Relaxed structures from a DFT study of the reaction O-H* + HfCl4 → O-HfCl3* + HCl (first ligand exchange) on dried amorphous SiO2, with strained, exposed Si and 1.4 free OH per nm²

They can include metastable forms and reference structures, such as a clean host or a free molecule. Learned potentials proposed many of the starting structures, and made any amorphous part.

A slab (H8O58Si29), relaxed in r2SCAN+rVV10 with the first 34 atoms held:
95
Lattice="12.0481 0 0 -0.1842 12.0409 0 0 0 25" pbc="T T F"
H 6.495 8.504 6
H 1.397 2.37 6.221
H 5.891 4.253 6.189
H 11.44 11.547 6.235
O 0.269 11.591 6.618
O 0.771 2.226 6.933
O 8.161 3.645 7.092
H 10.633 4.226 7.212
Si 6.606 3.958 7.436
Si 6.571 8.685 7.449
Si 0.771 0.764 7.654
O 7.192 10.182 7.744
H 2.94 4.14 7.884
Si 9.444 3.98 8.027
O 5.941 2.668 8.148
O 7.549 7.546 8.092
O 5.076 8.57 8.086
O 2.237 0.405 8.21
O 6.488 5.182 8.481
O 9.145 0.083 8.704
O 11.695 0.874 8.784
O 9.067 5.368 8.81
O 3.884 10.753 8.875
O 9.703 2.679 8.951
Si 7.654 6.183 8.968
Si 7.948 10.878 9.001
Si 3.326 0.06 9.347
Si 10.2 1.178 9.301
Si 4.285 9.267 9.312
O 8.806 9.659 9.647
O 2.968 8.441 9.835
O 6.863 11.426 10.101
O 5.329 9.28 10.562
O 2.308 11.819 10.685
Si 2.983 4.294 9.356
O 3.071 5.887 9.523
Si 5.342 2.503 9.634
O 4.483 1.142 9.651
O 4.34 3.699 10.006
O 1.752 3.638 10.206
O 6.599 2.63 10.642
O 7.389 6.404 10.551
Si 2.863 7.041 10.606
O 10.458 1.072 10.87
O 1.408 6.794 11.279
Si 9.113 9.525 11.275
O 9.171 3.24 11.546
O 4.099 7.122 11.665
O 10.53 10.162 11.721
Si 7.069 11.62 11.683
Si 7.734 2.516 11.761
Si 1.374 3.321 11.764
O 9.015 7.995 11.783
O 8.115 0.935 11.881
Si 10.461 2.294 11.922
O 11.813 3.156 11.872
Si 7.738 7.008 12.01
Si 5.05 8.421 11.955
O 7.958 10.337 12.084
Si 2.029 0.292 12.162
O 2.094 1.931 12.23
O 6.457 7.874 12.526
O 0.312 11.911 12.495
O 5.789 11.917 12.643
O 1.784 4.625 12.678
Si 1.207 6.164 12.766
O 4.313 9.386 13.012
Si 11.336 10.757 13.006
O 8.067 5.895 13.14
O 7.207 2.985 13.187
O 10.227 1.592 13.338
O 11.741 6.109 13.35
O 2.823 11.634 13.255
O 0.221 9.555 13.562
O 1.941 7.306 13.687
Si 3.606 10.432 14.025
O 10.246 11.323 14.131
Si 9.323 0.519 14.215
Si 6.256 0.075 14.278
O 7.688 11.705 14.323
Si 1.197 8.575 14.42
Si 7.524 2.651 14.747
Si 8.249 5.689 14.76
Si 11.401 6.347 14.948
O 2.467 9.557 14.869
O 4.852 11.166 14.865
O 6.249 1.574 14.977
O 9.791 6.141 15.102
O 8.81 1.747 15.227
O 7.841 4.17 15.277
H 7.233 7.57 15.426
O 0.083 7.78 15.364
O 7.223 6.625 15.587
O 0.1 5.252 15.882
H 11.721 4.402 16.002

A slab (Cl4H8HfO58Si29), relaxed in r2SCAN+rVV10 with the first 34 atoms held:
100
Lattice="12.0481 0 0 -0.1842 12.0409 0 0 0 25" pbc="T T F"
H 6.495 8.504 6
H 1.397 2.37 6.221
H 5.891 4.253 6.189
H 11.44 11.547 6.235
O 0.269 11.591 6.618
O 0.771 2.226 6.933
O 8.161 3.645 7.092
H 10.633 4.226 7.212
Si 6.606 3.958 7.436
Si 6.571 8.685 7.449
Si 0.771 0.764 7.654
O 7.192 10.182 7.744
H 2.94 4.14 7.884
Si 9.444 3.98 8.027
O 5.941 2.668 8.148
O 7.549 7.546 8.092
O 5.076 8.57 8.086
O 2.237 0.405 8.21
O 6.488 5.182 8.481
O 9.145 0.083 8.704
O 11.695 0.874 8.784
O 9.067 5.368 8.81
O 3.884 10.753 8.875
O 9.703 2.679 8.951
Si 7.654 6.183 8.968
Si 7.948 10.878 9.001
Si 3.326 0.06 9.347
Si 10.2 1.178 9.301
Si 4.285 9.267 9.312
O 8.806 9.659 9.647
O 2.968 8.441 9.835
O 6.863 11.426 10.101
O 5.329 9.28 10.562
O 2.308 11.819 10.685
Si 2.974 4.294 9.357
O 3.058 5.887 9.528
Si 5.34 2.508 9.636
O 4.485 1.143 9.652
O 4.334 3.701 10.003
O 1.745 3.639 10.212
O 7.391 6.401 10.553
Si 2.86 7.044 10.609
O 6.591 2.656 10.651
O 10.468 1.075 10.868
O 1.407 6.808 11.292
Si 9.114 9.531 11.276
O 9.177 3.246 11.541
O 4.098 7.129 11.665
O 10.53 10.163 11.73
Si 7.072 11.625 11.68
O 8.118 0.94 11.841
Si 7.741 2.518 11.753
Si 1.373 3.321 11.773
O 9.015 7.998 11.784
Si 10.461 2.292 11.925
O 11.814 3.153 11.886
Si 7.737 7.016 12.005
Si 5.05 8.424 11.958
O 7.957 10.339 12.083
Si 2.032 0.293 12.164
O 2.098 1.932 12.232
O 6.456 7.869 12.529
O 0.315 11.912 12.498
O 5.797 11.929 12.642
O 1.781 4.63 12.682
Si 1.213 6.169 12.775
O 4.324 9.387 13.023
Si 11.345 10.755 13.013
O 8.076 5.901 13.142
O 7.243 2.966 13.197
O 10.206 1.58 13.332
O 2.826 11.631 13.25
O 11.749 6.12 13.372
O 0.232 9.55 13.559
O 1.949 7.306 13.705
Si 3.616 10.441 14.032
O 10.263 11.316 14.149
Si 9.34 0.509 14.236
Si 6.263 0.082 14.277
O 7.698 11.71 14.31
Cl 4.788 5.179 14.351
Si 1.212 8.586 14.431
Si 8.325 5.638 14.726
Si 7.551 2.625 14.755
O 2.477 9.566 14.874
O 4.849 11.196 14.861
O 6.265 1.576 14.99
Si 11.426 6.36 14.97
O 9.798 6.202 15.109
O 8.829 1.727 15.256
O 7.893 4.157 15.269
O 0.097 7.801 15.385
O 7.263 6.596 15.599
H 7.503 7.524 15.722
O -0.019 5.187 15.897
H 0.848 5.329 16.294
Hf 5.128 6.281 16.379
Cl 5.449 8.603 16.651
Cl 2.876 6.351 17.065
Cl 5.979 4.905 18.029

A slab (Cl4H8HfO58Si29), relaxed in r2SCAN+rVV10 with the first 34 atoms held:
100
Lattice="12.0481 0 0 -0.1842 12.0409 0 0 0 25" pbc="T T F"
H 6.495 8.504 6
H 1.397 2.37 6.221
H 5.891 4.253 6.189
H 11.44 11.547 6.235
O 0.269 11.591 6.618
O 0.771 2.226 6.933
O 8.161 3.645 7.092
H 10.633 4.226 7.212
Si 6.606 3.958 7.436
Si 6.571 8.685 7.449
Si 0.771 0.764 7.654
O 7.192 10.182 7.744
H 2.94 4.14 7.884
Si 9.444 3.98 8.027
O 5.941 2.668 8.148
O 7.549 7.546 8.092
O 5.076 8.57 8.086
O 2.237 0.405 8.21
O 6.488 5.182 8.481
O 9.145 0.083 8.704
O 11.695 0.874 8.784
O 9.067 5.368 8.81
O 3.884 10.753 8.875
O 9.703 2.679 8.951
Si 7.654 6.183 8.968
Si 7.948 10.878 9.001
Si 3.326 0.06 9.347
Si 10.2 1.178 9.301
Si 4.285 9.267 9.312
O 8.806 9.659 9.647
O 2.968 8.441 9.835
O 6.863 11.426 10.101
O 5.329 9.28 10.562
O 2.308 11.819 10.685
Si 2.979 4.295 9.356
O 3.066 5.887 9.525
Si 5.341 2.507 9.635
O 4.484 1.143 9.652
O 4.337 3.701 10.004
O 1.748 3.637 10.207
O 6.595 2.648 10.647
O 7.39 6.402 10.552
Si 2.862 7.042 10.607
O 10.465 1.073 10.869
O 1.409 6.795 11.286
Si 9.115 9.53 11.276
O 9.177 3.246 11.541
O 4.098 7.129 11.664
O 10.533 10.157 11.732
Si 7.072 11.625 11.681
Si 7.74 2.519 11.754
Si 1.375 3.32 11.767
O 9.014 7.997 11.783
O 8.118 0.941 11.855
Si 10.462 2.294 11.922
O 11.815 3.155 11.882
Si 7.734 7.018 12.003
Si 5.048 8.425 11.959
O 7.961 10.342 12.084
Si 2.029 0.289 12.163
O 2.094 1.929 12.23
O 6.457 7.875 12.527
O 0.311 11.909 12.498
O 5.795 11.931 12.639
O 1.788 4.623 12.678
Si 1.221 6.163 12.775
O 4.325 9.388 13.026
Si 11.342 10.753 13.017
O 8.071 5.902 13.139
O 7.236 2.979 13.193
O 10.215 1.592 13.337
O 2.82 11.627 13.251
O 11.755 6.101 13.369
O 0.225 9.554 13.58
O 1.947 7.313 13.691
Si 3.612 10.439 14.034
O 10.254 11.324 14.143
Si 9.332 0.517 14.227
Si 6.256 0.086 14.275
O 7.692 11.718 14.313
Cl 4.798 5.264 14.414
Si 1.211 8.579 14.437
Si 8.309 5.651 14.726
Si 7.538 2.638 14.75
O 2.476 9.563 14.877
O 4.841 11.206 14.859
O 6.257 1.585 14.981
Si 11.427 6.352 14.963
O 9.797 6.185 15.104
O 8.824 1.743 15.247
O 7.886 4.166 15.271
O 0.094 7.781 15.379
O 7.284 6.629 15.602
H 7.549 7.549 15.74
O 0.071 5.24 15.909
H 11.692 4.388 16.016
Hf 5.132 6.406 16.431
Cl 5.606 8.714 16.681
Cl 2.913 6.592 17.086
Cl 5.97 5.018 18.082

A slab (Cl4H8HfO58Si29), relaxed in r2SCAN+rVV10 with the first 34 atoms held:
100
Lattice="12.0481 0 0 -0.1842 12.0409 0 0 0 25" pbc="T T F"
H 6.495 8.504 6
H 1.397 2.37 6.221
H 5.891 4.253 6.189
H 11.44 11.547 6.235
O 0.269 11.591 6.618
O 0.771 2.226 6.933
O 8.161 3.645 7.092
H 10.633 4.226 7.212
Si 6.606 3.958 7.436
Si 6.571 8.685 7.449
Si 0.771 0.764 7.654
O 7.192 10.182 7.744
H 2.94 4.14 7.884
Si 9.444 3.98 8.027
O 5.941 2.668 8.148
O 7.549 7.546 8.092
O 5.076 8.57 8.086
O 2.237 0.405 8.21
O 6.488 5.182 8.481
O 9.145 0.083 8.704
O 11.695 0.874 8.784
O 9.067 5.368 8.81
O 3.884 10.753 8.875
O 9.703 2.679 8.951
Si 7.654 6.183 8.968
Si 7.948 10.878 9.001
Si 3.326 0.06 9.347
Si 10.2 1.178 9.301
Si 4.285 9.267 9.312
O 8.806 9.659 9.647
O 2.968 8.441 9.835
O 6.863 11.426 10.101
O 5.329 9.28 10.562
O 2.308 11.819 10.685
Si 2.988 4.294 9.351
O 3.121 5.888 9.489
O 4.488 1.136 9.649
Si 5.342 2.5 9.633
O 4.332 3.686 10.011
O 1.747 3.669 10.212
O 6.596 2.645 10.641
O 7.397 6.4 10.554
Si 2.879 7.029 10.576
O 10.464 1.078 10.871
O 1.403 6.75 11.196
Si 9.108 9.529 11.282
O 9.168 3.251 11.534
O 4.09 7.118 11.662
O 10.522 10.163 11.748
Si 7.067 11.626 11.683
Si 7.733 2.522 11.755
Si 1.368 3.323 11.764
O 9.011 7.997 11.787
O 8.111 0.943 11.859
Si 10.453 2.303 11.918
O 11.807 3.166 11.874
Si 7.735 7.01 12.015
Si 5.044 8.418 11.953
O 7.951 10.341 12.086
Si 2.026 0.289 12.164
O 2.089 1.931 12.213
O 6.445 7.86 12.518
O 0.315 11.894 12.505
O 5.786 11.924 12.641
O 1.772 4.633 12.686
Si 1.201 6.177 12.697
O 4.308 9.383 13.01
Si 11.318 10.769 13.037
O 7.213 2.99 13.184
O 8.068 5.897 13.15
O 10.2 1.614 13.336
O 11.728 6.127 13.283
O 2.823 11.631 13.253
O 1.91 7.363 13.574
O 0.16 9.556 13.645
Si 3.61 10.434 14.024
Si 9.319 0.547 14.236
O 10.241 11.356 14.153
Si 6.25 0.083 14.277
O 7.686 11.736 14.318
Si 1.201 8.578 14.411
Si 7.505 2.658 14.749
Si 8.256 5.696 14.766
Si 11.407 6.335 14.874
O 2.469 9.546 14.863
O 4.85 11.17 14.862
O 6.233 1.585 14.973
O 9.826 6.088 15.095
O 8.801 1.776 15.243
O 7.794 4.188 15.28
O 0.151 7.683 15.376
Cl 0.819 2.234 15.505
H 11.593 4.247 15.542
O 7.397 6.774 15.602
O 0.067 5.053 15.696
Cl 3.222 5.668 15.84
H 6.493 6.56 15.839
Hf 1.886 3.97 16.734
Cl 3.611 2.631 17.509
Cl 0.877 4.546 18.728

A slab (Cl4H8HfO58Si29), relaxed in r2SCAN+rVV10 with the first 34 atoms held:
100
Lattice="12.0481 0 0 -0.1842 12.0409 0 0 0 25" pbc="T T F"
H 6.495 8.504 6
H 1.397 2.37 6.221
H 5.891 4.253 6.189
H 11.44 11.547 6.236
O 0.269 11.59 6.618
O 0.771 2.226 6.933
O 8.161 3.645 7.092
H 10.634 4.226 7.212
Si 6.606 3.958 7.436
Si 6.571 8.685 7.449
Si 0.771 0.764 7.654
O 7.192 10.182 7.744
H 2.94 4.14 7.884
Si 9.444 3.98 8.027
O 5.941 2.668 8.148
O 7.549 7.546 8.092
O 5.076 8.57 8.086
O 2.237 0.405 8.21
O 6.488 5.182 8.481
O 9.145 0.083 8.704
O 11.695 0.874 8.784
O 9.067 5.368 8.81
O 3.884 10.753 8.875
O 9.703 2.679 8.951
Si 7.654 6.183 8.968
Si 7.948 10.878 9
Si 3.326 0.06 9.346
Si 10.2 1.178 9.301
Si 4.285 9.267 9.312
O 8.806 9.659 9.647
O 2.968 8.441 9.835
O 6.863 11.426 10.101
O 5.329 9.28 10.562
O 2.308 11.819 10.685
Si 2.976 4.295 9.356
O 3.064 5.887 9.526
Si 5.34 2.508 9.636
O 4.485 1.143 9.652
O 4.334 3.7 10.004
O 1.745 3.638 10.207
O 6.592 2.654 10.65
O 7.391 6.402 10.552
Si 2.862 7.043 10.608
O 10.469 1.076 10.869
O 1.41 6.798 11.289
Si 9.115 9.531 11.277
O 9.178 3.248 11.538
O 4.099 7.129 11.664
O 10.532 10.16 11.733
Si 7.073 11.627 11.68
O 8.12 0.942 11.844
Si 7.741 2.52 11.753
Si 1.376 3.321 11.768
O 9.015 7.998 11.784
Si 10.462 2.296 11.921
O 11.815 3.157 11.887
Si 7.734 7.019 12.004
Si 5.048 8.425 11.959
O 7.96 10.343 12.084
Si 2.031 0.291 12.163
O 2.095 1.93 12.229
O 6.457 7.875 12.527
O 0.313 11.91 12.499
O 5.797 11.934 12.64
O 1.791 4.624 12.679
Si 1.223 6.164 12.777
O 4.324 9.39 13.024
Si 11.344 10.754 13.018
O 8.071 5.903 13.14
O 7.243 2.974 13.195
O 10.21 1.593 13.336
O 2.822 11.629 13.251
O 11.758 6.102 13.372
O 0.226 9.553 13.578
O 1.95 7.313 13.695
Si 3.613 10.441 14.034
O 10.259 11.326 14.146
Si 9.336 0.517 14.231
Si 6.259 0.088 14.275
O 7.695 11.72 14.31
Cl 4.788 5.246 14.409
Si 1.213 8.58 14.437
Si 8.311 5.65 14.726
Si 7.544 2.634 14.754
O 2.477 9.565 14.877
O 4.844 11.205 14.858
O 6.262 1.583 14.988
Si 11.428 6.353 14.966
O 9.798 6.187 15.105
O 8.829 1.739 15.254
O 7.893 4.164 15.271
O 0.096 7.783 15.38
O 7.28 6.62 15.605
H 7.535 7.544 15.735
O 0.07 5.243 15.914
H 11.683 4.396 16.031
Hf 5.127 6.381 16.427
Cl 5.58 8.694 16.662
Cl 2.911 6.551 17.094
Cl 5.98 5 18.077

A slab (Cl3H7HfO58Si29), relaxed in r2SCAN+rVV10 with the first 34 atoms held:
98
Lattice="12.0481 0 0 -0.1842 12.0409 0 0 0 25" pbc="T T F"
H 6.495 8.504 6
H 1.397 2.37 6.221
H 5.891 4.253 6.189
H 11.44 11.547 6.235
O 0.269 11.591 6.618
O 0.771 2.226 6.933
O 8.161 3.645 7.092
H 10.633 4.226 7.212
Si 6.606 3.958 7.436
Si 6.571 8.685 7.449
Si 0.771 0.764 7.654
O 7.192 10.182 7.744
H 2.94 4.14 7.884
Si 9.444 3.98 8.027
O 5.941 2.668 8.148
O 7.549 7.546 8.092
O 5.076 8.57 8.086
O 2.237 0.405 8.21
O 6.488 5.182 8.481
O 9.145 0.083 8.704
O 11.695 0.874 8.784
O 9.067 5.368 8.81
O 3.884 10.753 8.875
O 9.703 2.679 8.951
Si 7.654 6.183 8.968
Si 7.948 10.878 9.001
Si 3.326 0.06 9.347
Si 10.2 1.178 9.301
Si 4.285 9.267 9.312
O 8.806 9.659 9.647
O 2.968 8.441 9.835
O 6.863 11.426 10.101
O 5.329 9.28 10.562
O 2.308 11.819 10.685
Si 2.981 4.299 9.354
O 3.1 5.892 9.506
Si 5.34 2.504 9.635
O 4.488 1.138 9.65
O 4.327 3.689 10.007
O 1.74 3.678 10.218
O 7.395 6.404 10.554
Si 2.88 7.036 10.594
O 6.588 2.655 10.65
O 10.461 1.075 10.869
O 1.42 6.776 11.251
Si 9.111 9.532 11.277
O 9.166 3.248 11.537
O 4.104 7.121 11.665
O 10.524 10.173 11.73
Si 7.068 11.626 11.682
O 8.107 0.943 11.849
Si 7.731 2.522 11.76
Si 1.362 3.323 11.768
O 9.018 8 11.784
Si 10.448 2.295 11.922
O 11.805 3.152 11.88
Si 7.746 7.009 12.013
Si 5.055 8.421 11.957
O 7.953 10.34 12.085
Si 2.03 0.296 12.162
O 2.101 1.937 12.208
O 6.461 7.871 12.528
O 0.312 11.916 12.492
O 5.79 11.924 12.645
O 1.752 4.623 12.71
Si 1.196 6.175 12.739
O 4.317 9.385 13.014
Si 11.334 10.77 13.013
O 8.085 5.903 13.148
O 7.223 2.976 13.198
O 10.19 1.593 13.331
O 11.716 6.151 13.292
O 2.825 11.635 13.252
O 0.214 9.56 13.565
O 1.928 7.308 13.671
Si 3.608 10.436 14.023
O 10.255 11.332 14.148
Si 9.33 0.524 14.241
Si 6.258 0.081 14.28
O 7.692 11.714 14.319
Si 1.194 8.581 14.412
Si 7.533 2.649 14.761
Si 8.262 5.685 14.768
Si 11.402 6.348 14.894
O 2.468 9.553 14.863
O 4.854 11.168 14.865
O 6.252 1.576 14.988
O 9.812 6.132 15.116
O 8.815 1.743 15.257
O 7.849 4.171 15.284
Cl 0.845 1.8 15.398
H 7.233 7.57 15.407
O 0.081 7.77 15.356
O 7.247 6.63 15.597
O 0.129 5.168 15.704
Cl 3.502 4.52 15.794
Hf 1.353 3.862 16.341
Cl 1.139 3.733 18.637

A slab (Cl3H7HfO58Si29), relaxed in r2SCAN+rVV10 with the first 34 atoms held:
98
Lattice="12.0481 0 0 -0.1842 12.0409 0 0 0 25" pbc="T T F"
H 6.495 8.504 6
H 1.397 2.37 6.221
H 5.891 4.253 6.189
H 11.44 11.547 6.235
O 0.269 11.591 6.618
O 0.771 2.226 6.933
O 8.161 3.645 7.092
H 10.633 4.226 7.212
Si 6.606 3.958 7.436
Si 6.571 8.685 7.449
Si 0.771 0.764 7.654
O 7.192 10.182 7.744
H 2.94 4.14 7.884
Si 9.444 3.98 8.027
O 5.941 2.668 8.148
O 7.549 7.546 8.092
O 5.076 8.57 8.086
O 2.237 0.405 8.21
O 6.488 5.182 8.481
O 9.145 0.083 8.704
O 11.695 0.874 8.784
O 9.067 5.368 8.81
O 3.884 10.753 8.875
O 9.703 2.679 8.951
Si 7.654 6.183 8.968
Si 7.948 10.878 9.001
Si 3.326 0.06 9.347
Si 10.2 1.178 9.301
Si 4.285 9.267 9.312
O 8.806 9.659 9.647
O 2.968 8.441 9.835
O 6.863 11.426 10.101
O 5.329 9.28 10.562
O 2.308 11.819 10.685
Si 2.976 4.296 9.355
O 3.08 5.889 9.517
Si 5.34 2.506 9.635
O 4.487 1.14 9.651
O 4.329 3.694 10.005
O 1.74 3.659 10.213
O 7.391 6.406 10.552
Si 2.871 7.04 10.601
O 6.588 2.658 10.651
O 10.466 1.077 10.868
O 1.414 6.792 11.27
Si 9.111 9.531 11.277
O 9.171 3.25 11.538
O 4.101 7.123 11.667
O 10.527 10.167 11.732
Si 7.07 11.627 11.681
O 8.111 0.944 11.844
Si 7.734 2.523 11.759
Si 1.368 3.321 11.77
O 9.015 7.999 11.785
Si 10.453 2.297 11.921
O 11.81 3.156 11.888
Si 7.74 7.01 12.01
Si 5.052 8.423 11.957
O 7.956 10.342 12.085
Si 2.031 0.294 12.163
O 2.101 1.933 12.214
O 6.458 7.874 12.527
O 0.315 11.909 12.495
O 5.795 11.927 12.648
O 1.777 4.626 12.693
Si 1.207 6.167 12.754
O 4.317 9.388 13.015
Si 11.338 10.762 13.015
O 8.071 5.897 13.14
O 7.229 2.973 13.199
O 10.194 1.591 13.329
O 11.732 6.125 13.321
O 2.827 11.636 13.254
O 0.217 9.552 13.568
O 1.937 7.301 13.688
Si 3.611 10.438 14.026
O 10.26 11.328 14.149
Si 9.337 0.522 14.241
Si 6.263 0.083 14.282
O 7.698 11.716 14.32
Si 1.2 8.577 14.42
Si 7.544 2.648 14.762
Si 8.247 5.694 14.761
Si 11.386 6.357 14.91
O 2.471 9.554 14.867
O 4.858 11.171 14.866
O 6.262 1.578 14.992
O 9.785 6.181 15.102
O 8.827 1.745 15.258
O 7.861 4.173 15.281
Cl 0.797 1.806 15.425
H 7.219 7.568 15.429
O 0.085 7.767 15.365
O 7.213 6.622 15.586
O 0.033 5.164 15.77
Hf 0.405 3.625 16.817
Cl 2.278 4.058 18.098
Cl 10.624 3.22 18.167

A slab (Cl3H7HfO58Si29), relaxed in r2SCAN+rVV10 with the first 34 atoms held:
98
Lattice="12.0481 0 0 -0.1842 12.0409 0 0 0 25" pbc="T T F"
H 6.495 8.504 6
H 1.397 2.37 6.221
H 5.891 4.253 6.189
H 11.44 11.547 6.235
O 0.269 11.591 6.618
O 0.771 2.226 6.933
O 8.161 3.645 7.092
H 10.633 4.226 7.212
Si 6.606 3.958 7.436
Si 6.571 8.685 7.449
Si 0.771 0.764 7.654
O 7.192 10.182 7.744
H 2.94 4.14 7.884
Si 9.444 3.98 8.027
O 5.941 2.668 8.148
O 7.549 7.546 8.092
O 5.076 8.57 8.086
O 2.237 0.405 8.21
O 6.488 5.182 8.481
O 9.145 0.083 8.704
O 11.695 0.874 8.784
O 9.067 5.368 8.81
O 3.884 10.753 8.875
O 9.703 2.679 8.951
Si 7.654 6.183 8.968
Si 7.948 10.878 9.001
Si 3.326 0.06 9.347
Si 10.2 1.178 9.301
Si 4.285 9.267 9.312
O 8.806 9.659 9.647
O 2.968 8.441 9.835
O 6.863 11.426 10.101
O 5.329 9.28 10.562
O 2.308 11.819 10.685
Si 2.983 4.292 9.354
O 3.08 5.885 9.518
O 4.485 1.14 9.65
Si 5.342 2.502 9.633
O 4.338 3.694 10.008
O 1.746 3.645 10.203
O 6.602 2.629 10.637
O 7.391 6.403 10.552
Si 2.869 7.039 10.598
O 10.454 1.071 10.87
O 1.408 6.799 11.262
Si 9.112 9.526 11.275
O 9.169 3.238 11.554
O 4.099 7.119 11.664
O 10.528 10.162 11.722
Si 7.066 11.619 11.685
Si 7.729 2.517 11.764
Si 1.369 3.317 11.759
O 9.015 7.995 11.783
O 8.108 0.936 11.89
Si 10.457 2.29 11.928
O 11.81 3.154 11.874
Si 7.739 7.008 12.012
Si 5.05 8.419 11.955
O 7.957 10.337 12.084
Si 2.026 0.288 12.163
O 2.091 1.927 12.213
O 6.456 7.872 12.525
O 0.311 11.903 12.5
O 5.783 11.908 12.642
O 1.775 4.627 12.672
Si 1.2 6.165 12.742
O 4.307 9.379 13.013
Si 11.328 10.756 13.013
O 8.072 5.899 13.145
O 7.189 2.994 13.181
O 10.231 1.583 13.342
O 11.726 6.115 13.312
O 2.819 11.628 13.254
O 0.203 9.545 13.573
O 1.928 7.295 13.683
Si 3.6 10.427 14.025
O 10.236 11.319 14.134
Si 9.315 0.519 14.219
Si 6.248 0.07 14.278
O 7.68 11.699 14.328
Si 1.188 8.567 14.418
Si 7.505 2.654 14.741
Si 8.247 5.686 14.765
Si 11.393 6.331 14.906
O 2.459 9.545 14.865
O 4.846 11.158 14.866
O 6.232 1.574 14.968
O 9.795 6.137 15.109
O 8.79 1.751 15.211
O 7.822 4.172 15.275
O 0.077 7.752 15.362
Cl 2.436 2.638 15.496
H 7.274 7.581 15.458
O 7.235 6.633 15.595
O 0.074 5.149 15.752
Hf 0.859 3.752 16.775
Cl 11.26 2.266 17.425
Cl 1.863 4.698 18.628

A slab (Cl3H7HfO58Si29), relaxed in r2SCAN+rVV10 with the first 34 atoms held:
98
Lattice="12.0481 0 0 -0.1842 12.0409 0 0 0 25" pbc="T T F"
H 6.495 8.504 6
H 1.397 2.37 6.221
H 5.891 4.253 6.189
H 11.44 11.547 6.236
O 0.269 11.59 6.618
O 0.771 2.226 6.933
O 8.161 3.645 7.092
H 10.634 4.226 7.212
Si 6.606 3.958 7.436
Si 6.571 8.685 7.449
Si 0.771 0.764 7.654
O 7.192 10.182 7.744
H 2.94 4.14 7.884
Si 9.444 3.98 8.027
O 5.941 2.668 8.148
O 7.549 7.546 8.092
O 5.076 8.57 8.086
O 2.237 0.405 8.21
O 6.488 5.182 8.481
O 9.145 0.083 8.704
O 11.695 0.874 8.784
O 9.067 5.368 8.81
O 3.884 10.753 8.875
O 9.703 2.679 8.951
Si 7.654 6.183 8.968
Si 7.948 10.878 9
Si 3.326 0.06 9.346
Si 10.2 1.178 9.301
Si 4.285 9.267 9.312
O 8.806 9.659 9.647
O 2.968 8.441 9.835
O 6.863 11.426 10.101
O 5.329 9.28 10.562
O 2.308 11.819 10.685
Si 2.98 4.299 9.354
O 3.1 5.891 9.506
Si 5.34 2.504 9.635
O 4.488 1.138 9.651
O 4.326 3.689 10.007
O 1.739 3.678 10.217
O 7.398 6.403 10.554
Si 2.881 7.036 10.594
O 6.587 2.656 10.65
O 10.462 1.076 10.869
O 1.42 6.776 11.251
Si 9.11 9.532 11.278
O 9.167 3.249 11.537
O 4.104 7.121 11.666
O 10.524 10.174 11.73
Si 7.068 11.626 11.681
O 8.108 0.943 11.847
Si 7.731 2.522 11.759
Si 1.362 3.323 11.768
O 9.018 8 11.786
Si 10.448 2.296 11.921
O 11.805 3.153 11.881
Si 7.746 7.009 12.014
Si 5.055 8.421 11.957
O 7.953 10.341 12.085
Si 2.03 0.297 12.161
O 2.101 1.938 12.208
O 6.461 7.871 12.526
O 0.313 11.916 12.492
O 5.791 11.925 12.645
O 1.753 4.623 12.71
Si 1.197 6.175 12.739
O 4.316 9.386 13.013
Si 11.334 10.77 13.013
O 7.224 2.974 13.198
O 8.085 5.904 13.152
O 10.189 1.594 13.331
O 11.717 6.151 13.292
O 2.825 11.636 13.252
O 0.215 9.56 13.565
O 1.929 7.309 13.671
Si 3.609 10.437 14.023
O 10.256 11.333 14.149
Si 9.33 0.525 14.241
Si 6.259 0.082 14.28
O 7.693 11.715 14.319
Si 1.195 8.582 14.412
Si 7.533 2.648 14.761
Si 8.265 5.686 14.771
Si 11.405 6.349 14.894
O 2.468 9.554 14.863
O 4.854 11.169 14.864
O 6.252 1.577 14.988
O 9.815 6.134 15.117
O 8.815 1.744 15.258
O 7.847 4.171 15.283
Cl 0.838 1.799 15.401
O 0.083 7.771 15.357
H 7.304 7.579 15.485
O 7.254 6.629 15.607
O 0.132 5.168 15.704
Cl 3.504 4.511 15.795
Hf 1.353 3.861 16.343
Cl 1.138 3.735 18.639
